Relaxed point defects in HfNb2C2 (Immm)

Each is one defect in a periodic cell, named by the atoms that it adds and removes. Nearby atoms may have rearranged, and its site needn't be the most stable one. Unless it was free, the lattice is the bulk crystal's, which may come from another functional.

One C vacancy (C19Hf10Nb20), relaxed in r2SCAN:
49
Lattice="3.2242 0 -8.7359 -4.8363 -4.9319 -6.5519 -8.0606 4.9319 -2.184" pbc="T T T"
C -3.216 -3.282 -15.276
Nb -4.82 -1.821 -15.267
Nb -3.278 -3.16 -13.095
C -8.069 -1.637 -13.1
C -4.854 -1.622 -13.089
Hf -9.674 0.013 -13.103
Hf -6.464 0.008 -13.09
Hf -3.265 0.022 -13.092
C -8.07 1.648 -13.115
C -4.838 1.634 -13.105
Nb -6.454 3.118 -13.125
C -3.218 -3.288 -10.921
Nb -8.072 -1.822 -10.915
Nb -4.834 -1.817 -10.916
Nb -1.615 -1.795 -10.932
Nb -8.066 1.842 -10.935
Nb -4.841 1.832 -10.925
C -6.445 3.305 -10.927
C -1.611 -1.625 -8.775
Nb -6.439 -3.101 -8.722
Nb -3.226 -3.09 -8.738
C -8.063 -1.635 -8.728
C -4.841 -1.628 -8.696
Hf -9.676 0.004 -8.738
Hf -6.458 0.01 -8.75
Hf -3.226 0.017 -8.738
Hf 0.015 0.017 -8.723
C -8.061 1.639 -8.745
C -4.841 1.641 -8.737
C -1.611 1.643 -8.734
Nb -6.447 3.111 -8.736
Nb -3.225 3.109 -8.732
Hf -4.834 -4.913 -6.554
C -3.224 -3.291 -6.551
Nb -1.63 -1.822 -6.56
Nb -8.061 1.821 -6.559
C -6.443 3.292 -6.554
Nb -4.833 -1.796 -6.533
Nb -4.837 1.805 -6.545
Nb -1.613 1.824 -6.548
Nb -3.169 -3.162 -4.372
C -1.595 -1.625 -4.382
Hf -3.184 0.021 -4.376
Hf 0.011 0.005 -4.372
C -4.836 1.61 -4.363
C -1.613 1.631 -4.36
Nb -6.439 3.11 -4.371
Nb -4.834 1.804 -2.182
C -6.447 3.296 -2.184
